Relaxed structures: Pnma CaSc2O4(100) on I-42d AgGaTe2(103)

2 cells of CaSc2O4(100) on 1 of AgGaTe2(103), with [010] along [010]; the film is strained by +1.2% and +0.7% in the plane and −0.5% along its normal. The learned potential PET-MAD placed the film on the substrate, for up to three pairs of terminations. DFT then relaxed up to 6 Å on each side of the interface, with the rest of the substrate held and the rest of the film rigid, and the same atoms of each slab alone.

The interface (14 Ag, 16 Ca, 14 Ga, 64 O, 32 Sc and 28 Te atoms), relaxed in r2SCAN+rVV10:
168
Lattice="6.3196 0 0 -3.1598 11.2369 0 0 0 56" pbc="T T F"
Te 1.015 3.816 6.797
Te -1.675 10.644 7.39
Ag 2.974 5.353 7.626
Ag 2.562 1.885 8.039
Ga -0.43 9.004 8.784
Te -1.375 6.569 8.919
Ga 0.077 4.318 9.139
Te 4.76 2.287 9.665
Ag 0.312 0.142 9.802
Te 1.521 9.314 10.464
Ag 3.053 7.042 10.929
Te 1.569 4.751 11.28
Ga 3.209 2.735 11.735
Te 1.692 0.626 12.174
Ga 0 9.72 12.598
Te -1.58 7.672 13.082
Ag 0 5.434 13.446
Te 4.628 3.292 13.87
Ag 0 1.149 14.294
Te 1.58 10.149 14.659
Ga 3.16 8.1 15.143
Te 1.692 5.957 15.567
Ga 3.16 3.814 15.991
Te 1.58 1.766 16.475
Ag 0 10.766 16.84
Te -1.692 8.623 17.264
Ag 0 6.48 17.688
Te 4.74 4.243 18.052
Ga 0 2.195 18.536
Te 4.852 0.052 18.96
Ga 3.16 9.146 19.385
Te 1.58 7.097 19.869
Ag 3.16 4.86 20.233
Te 1.468 2.717 20.657
Ag 3.16 0.575 21.081
Te -1.58 9.574 21.446
Ga 0 7.526 21.93
Te -1.468 5.383 22.354
Ga 0 3.24 22.778
Te 4.74 1.192 23.262
Ag 3.16 10.191 23.627
Te 1.468 8.049 24.051
Ag 3.16 5.906 24.475
Te 1.581 3.666 24.827
Ga 3.168 1.623 25.279
Te -1.448 10.709 25.724
Ga -0.062 8.512 26.157
Te -1.67 6.539 26.813
Ag 0.223 4.516 27.089
Te 4.731 2.299 27.27
Ag 2.921 11.11 27.686
Te 1.47 8.902 28.272
Ga 2.641 2.741 28.685
Ga 3.23 6.892 29.091
Te 1.583 4.899 29.434
Te 1.383 0.857 29.722
O 3.856 7.383 30.793
Ca -0.764 9.113 31.026
Ca 2.31 9.124 31.214
O 0.758 7.32 31.379
O 0.775 10.594 32.013
O -2.429 10.509 32.08
O -0.797 4.457 32.486
O 2.333 4.454 32.529
Sc -0.747 6.449 32.522
Sc 2.357 0.8 32.577
Sc 5.521 0.793 32.602
Sc 2.268 6.447 32.555
O 3.932 1.938 33.054
O 0.771 1.903 33.156
O 2.358 8.439 33.419
O -0.842 8.459 33.351
Sc 0.762 3.929 33.702
Sc 3.932 3.979 33.675
O 0.752 6.117 33.94
O 3.929 6.155 33.866
Sc -2.388 9.62 34.003
Sc 0.748 9.615 33.995
O -0.799 11.075 34.375
O 2.325 11.091 34.376
O -0.821 3.296 35.138
O 2.353 3.289 35.143
Ca 0.769 1.42 35.521
Ca 3.924 1.437 35.506
Ca -0.824 6.896 35.591
Ca 2.348 6.908 35.596
O -2.394 8.904 35.942
O 0.761 8.901 35.922
O 0.763 5.485 36.696
O 3.923 5.485 36.696
O 2.344 0.466 37.117
O 5.503 0.466 37.117
Sc -0.816 4.024 37.121
Sc 2.344 4.024 37.121
Sc -0.815 9.596 37.191
Sc 2.345 9.596 37.191
O 0.764 2.812 37.687
O 3.924 2.812 37.687
O -0.816 7.655 38.042
O 2.344 7.655 38.042
Sc 0.764 0.868 38.536
Sc 3.923 0.868 38.536
Sc 0.765 6.443 38.608
Sc 3.924 6.443 38.608
O -2.394 9.999 38.611
O 0.765 9.999 38.611
O -0.816 4.98 39.031
O 2.344 4.98 39.031
O 2.343 1.544 39.817
O 5.503 1.544 39.817
Ca 0.764 3.532 40.145
Ca 3.924 3.532 40.145
Ca -0.815 9.147 40.269
Ca 2.345 9.147 40.269
O 0.761 7.162 40.596
O 3.921 7.162 40.596
O -2.396 10.6 41.384
O 0.764 10.6 41.384
Sc 2.344 0.824 41.805
Sc 5.503 0.824 41.805
O -0.816 4.38 41.804
O 2.344 4.38 41.804
Sc -0.818 6.487 41.879
Sc 2.342 6.487 41.879
O 0.764 2.035 42.373
O 3.923 2.035 42.373
O -0.816 8.43 42.727
O 2.343 8.43 42.727
Sc 0.764 3.978 43.223
Sc 3.924 3.978 43.223
O 0.762 6.085 43.297
O 3.922 6.085 43.297
Sc -2.397 9.642 43.293
Sc 0.763 9.642 43.293
O -0.816 11.104 43.718
O 2.343 11.104 43.718
O -0.816 3.316 44.481
O 2.344 3.316 44.481
Ca 0.765 1.254 44.86
Ca 3.925 1.254 44.86
Ca -0.817 7.08 44.908
Ca 2.343 7.08 44.908
O -2.395 8.885 45.275
O 0.765 8.885 45.275
O 0.763 5.485 46.065
O 3.923 5.485 46.065
Sc -0.815 3.991 46.396
Sc 2.345 3.991 46.396
O 2.346 0.486 46.489
O 5.506 0.486 46.489
Sc -0.813 9.589 46.75
Sc 2.346 9.589 46.75
O 0.765 2.86 46.959
O 3.925 2.86 46.959
O -0.816 7.535 47.375
O 2.344 7.535 47.375
Sc 0.764 6.394 47.825
Sc 3.924 6.394 47.825
Sc 0.764 0.803 47.93
Sc 3.924 0.803 47.93
O -2.394 10.053 47.925
O 0.765 10.053 47.925
O -0.815 4.982 48.518
O 2.345 4.982 48.518
O 2.346 1.732 49.078
O 5.505 1.732 49.078
Ca 0.768 3.365 49.215
Ca 3.928 3.365 49.215

The strained slab of Pnma CaSc2O4(100) alone (16 Ca, 64 O and 32 Sc atoms), relaxed in r2SCAN+rVV10:
112
Lattice="6.3196 0 0 -3.1598 11.2369 0 0 0 32" pbc="T T F"
Ca -0.811 8.988 6.999
Ca 2.349 8.988 6.999
O 0.768 7.353 7.13
O 3.928 7.353 7.13
O -2.392 10.603 7.691
O 0.768 10.602 7.691
O -0.813 4.439 8.272
O 2.347 4.439 8.272
Sc -0.814 6.43 8.285
Sc 2.346 6.43 8.284
Sc 2.347 0.776 8.381
Sc 5.507 0.776 8.381
O 0.767 1.918 8.823
O 3.927 1.918 8.823
O -0.812 8.478 9.237
O 2.348 8.478 9.237
Sc 0.766 3.967 9.459
Sc 3.926 3.967 9.459
O 0.767 6.104 9.721
O 3.927 6.104 9.721
Sc -2.392 9.611 9.815
Sc 0.768 9.611 9.815
O -0.812 11.101 10.14
O 2.347 11.101 10.14
O -0.813 3.267 10.924
O 2.347 3.267 10.924
Ca 0.767 1.452 11.306
Ca 3.927 1.451 11.306
Ca -0.812 6.875 11.357
Ca 2.348 6.875 11.357
O -2.392 8.928 11.72
O 0.768 8.928 11.72
O 0.767 5.481 12.489
O 3.927 5.481 12.489
O 2.347 0.463 12.91
O 5.507 0.463 12.91
Sc -0.812 4.02 12.913
Sc 2.348 4.02 12.913
Sc -0.811 9.592 12.984
Sc 2.349 9.592 12.984
O 0.768 2.808 13.479
O 3.927 2.808 13.479
O -0.812 7.651 13.835
O 2.347 7.651 13.835
Sc 0.767 0.864 14.329
Sc 3.927 0.864 14.329
Sc 0.768 6.439 14.401
Sc 3.928 6.439 14.401
O -2.391 9.995 14.403
O 0.769 9.995 14.403
O -0.813 4.976 14.823
O 2.347 4.976 14.823
O 2.347 1.541 15.61
O 5.507 1.541 15.61
Ca 0.768 3.528 15.937
Ca 3.927 3.528 15.937
Ca -0.811 9.143 16.061
Ca 2.349 9.143 16.061
O 0.765 7.159 16.389
O 3.925 7.159 16.389
O -2.392 10.596 17.176
O 0.768 10.596 17.176
Sc 2.347 0.82 17.598
Sc 5.507 0.82 17.598
O -0.813 4.377 17.597
O 2.347 4.377 17.597
Sc -0.814 6.484 17.672
Sc 2.346 6.484 17.672
O 0.767 2.031 18.166
O 3.927 2.031 18.166
O -0.813 8.426 18.52
O 2.347 8.426 18.52
Sc 0.768 3.974 19.016
Sc 3.927 3.974 19.016
O 0.766 6.082 19.09
O 3.925 6.082 19.09
Sc -2.393 9.638 19.085
Sc 0.767 9.638 19.085
O -0.813 11.1 19.51
O 2.347 11.1 19.51
O -0.813 3.313 20.274
O 2.347 3.313 20.274
Ca 0.769 1.251 20.653
Ca 3.929 1.251 20.653
Ca -0.813 7.077 20.701
Ca 2.346 7.077 20.701
O -2.391 8.881 21.068
O 0.768 8.881 21.068
O 0.767 5.481 21.857
O 3.926 5.481 21.857
Sc -0.811 3.987 22.188
Sc 2.348 3.987 22.188
O 2.35 0.483 22.282
O 5.509 0.483 22.282
Sc -0.81 9.585 22.542
Sc 2.35 9.585 22.542
O 0.769 2.856 22.752
O 3.929 2.856 22.752
O -0.812 7.531 23.167
O 2.348 7.531 23.167
Sc 0.768 6.391 23.617
Sc 3.928 6.391 23.617
Sc 0.768 0.799 23.723
Sc 3.928 0.799 23.723
O -2.391 10.049 23.718
O 0.769 10.049 23.718
O -0.811 4.979 24.311
O 2.349 4.979 24.311
O 2.349 1.729 24.87
O 5.509 1.729 24.87
Ca 0.772 3.361 25.008
Ca 3.931 3.361 25.008

The interface (14 Ag, 16 Ca, 14 Ga, 64 O, 32 Sc and 28 Te atoms), relaxed in r2SCAN+rVV10:
168
Lattice="6.3196 0 0 -3.1598 11.2369 0 0 0 57.6" pbc="T T F"
Te 4.617 5.268 7.262
Te 4.864 1.165 8.243
Ga -0.509 3.585 8.589
Te 1.492 8.269 9.311
Ag 3.329 6.118 9.534
Ga 2.787 10.475 9.566
Te 1.505 3.96 10.192
Ag 3.229 1.78 10.444
Te -1.46 10.763 11.052
Ga 0.016 8.566 11.462
Te -1.511 6.491 11.877
Ga 0.024 4.383 12.319
Te 4.727 2.345 12.762
Ag 0 0.103 13.166
Te 1.468 9.197 13.591
Ag 3.16 7.055 14.015
Te 1.58 4.817 14.379
Ga 3.16 2.769 14.863
Te 1.692 0.626 15.287
Ga 0 9.72 15.711
Te -1.58 7.672 16.196
Ag 0 5.434 16.56
Te 4.628 3.292 16.984
Ag 0 1.149 17.408
Te 1.58 10.149 17.772
Ga 3.16 8.1 18.257
Te 1.692 5.957 18.681
Ga 3.16 3.814 19.105
Te 1.58 1.766 19.589
Ag 0 10.766 19.953
Te -1.692 8.623 20.378
Ag 0 6.48 20.802
Te 4.74 4.243 21.166
Ga 0 2.195 21.65
Te 4.852 0.052 22.074
Ga 3.16 9.146 22.498
Te 1.58 7.097 22.983
Ag 3.16 4.86 23.347
Te 1.468 2.717 23.771
Ag 3.16 0.575 24.195
Te -1.58 9.574 24.559
Ga 0 7.526 25.044
Te -1.468 5.383 25.468
Ga -0.011 3.214 25.911
Te 4.746 1.139 26.401
Ag 3.385 10.308 26.864
Te 1.454 8.228 27.14
Ag 2.95 5.942 27.436
Te 1.65 3.576 27.931
Ga 3.287 1.561 28.57
Ga -0.506 8.476 28.847
Te -1.581 10.782 29.209
Te -1.54 6.278 29.527
Ag -0.381 3.724 29.688
Te 4.261 2.046 30.903
Ag 0.07 0.373 31.398
Ca 0.038 6.59 32.297
Ca 3.212 6.58 32.259
O -1.53 8.299 32.513
O 1.63 8.261 32.457
O 1.623 5.002 33.051
O 4.793 5.02 33.126
O -3.101 11.144 33.526
Sc 0.049 9.148 33.626
O 0.056 11.155 33.601
Sc 0.046 3.591 33.696
Sc 3.209 3.564 33.667
Sc 3.218 9.094 33.651
O 1.621 2.418 34.135
O 4.798 2.422 34.173
O 0.053 7.131 34.591
O 3.207 7.123 34.581
Sc 1.652 0.389 34.807
Sc 4.778 0.383 34.816
Sc -1.532 5.965 35.124
Sc 1.631 5.967 35.131
O -1.538 9.514 35.073
O 1.644 9.508 35.066
O 0.06 4.475 35.478
O 3.2 4.469 35.464
O 0.054 1.058 36.236
O 3.212 1.065 36.236
Ca 1.63 2.921 36.621
Ca 4.79 2.921 36.621
Ca 0.051 8.688 36.686
Ca 3.212 8.695 36.702
O -1.529 6.645 37.057
O 1.632 6.648 37.054
O -1.53 10.097 37.818
O 1.63 10.097 37.818
Sc 0.051 0.321 38.242
Sc 3.211 0.321 38.242
O 0.051 3.879 38.239
O 3.211 3.879 38.239
Sc 0.052 5.986 38.313
Sc 3.212 5.986 38.313
O 1.631 1.533 38.808
O 4.791 1.533 38.808
O 0.051 7.927 39.164
O 3.211 7.927 39.164
Sc 1.631 3.478 39.658
Sc 4.79 3.478 39.658
O -1.528 5.583 39.732
O 1.632 5.583 39.732
Sc -1.528 9.139 39.73
Sc 1.632 9.139 39.73
O 0.051 10.602 40.152
O 3.211 10.602 40.152
O 0.051 2.801 40.939
O 3.21 2.801 40.939
Ca 1.631 0.813 41.266
Ca 4.791 0.813 41.266
Ca 0.052 6.435 41.39
Ca 3.212 6.435 41.39
O -1.531 8.42 41.717
O 1.628 8.42 41.717
O 1.631 4.983 42.505
O 4.791 4.983 42.505
Sc 0.051 3.521 42.927
Sc 3.211 3.521 42.927
O -3.109 11.202 42.926
O 0.051 11.202 42.926
Sc 0.049 9.095 43.001
Sc 3.209 9.095 43.001
O 1.631 2.31 43.494
O 4.79 2.31 43.494
O 0.051 7.152 43.848
O 3.211 7.152 43.848
Sc 1.631 0.367 44.344
Sc 4.791 0.367 44.344
Sc -1.53 5.94 44.414
Sc 1.63 5.94 44.414
O -1.531 9.497 44.419
O 1.629 9.497 44.419
O 0.051 4.478 44.839
O 3.21 4.478 44.839
O 0.051 1.029 45.603
O 3.21 1.029 45.603
Ca 1.632 3.091 45.982
Ca 4.792 3.091 45.982
Ca 0.05 8.502 46.029
Ca 3.21 8.502 46.029
O -1.528 6.697 46.397
O 1.632 6.697 46.397
O -1.53 10.097 47.186
O 1.63 10.097 47.186
Sc 0.052 0.354 47.517
Sc 3.212 0.354 47.517
O 0.053 3.859 47.61
O 3.213 3.859 47.61
Sc 0.054 5.993 47.871
Sc 3.213 5.993 47.871
O 1.632 1.485 48.081
O 4.792 1.485 48.081
O 0.051 8.047 48.496
O 3.211 8.047 48.496
Sc -1.529 9.188 48.946
Sc 1.631 9.188 48.946
O -1.528 5.529 49.047
O 1.632 5.529 49.047
Sc 1.631 3.542 49.052
Sc 4.791 3.542 49.052
O 0.052 10.6 49.64
O 3.212 10.6 49.64
O 0.053 2.613 50.199
O 3.212 2.613 50.199
Ca 1.635 0.981 50.337
Ca 4.795 0.981 50.337
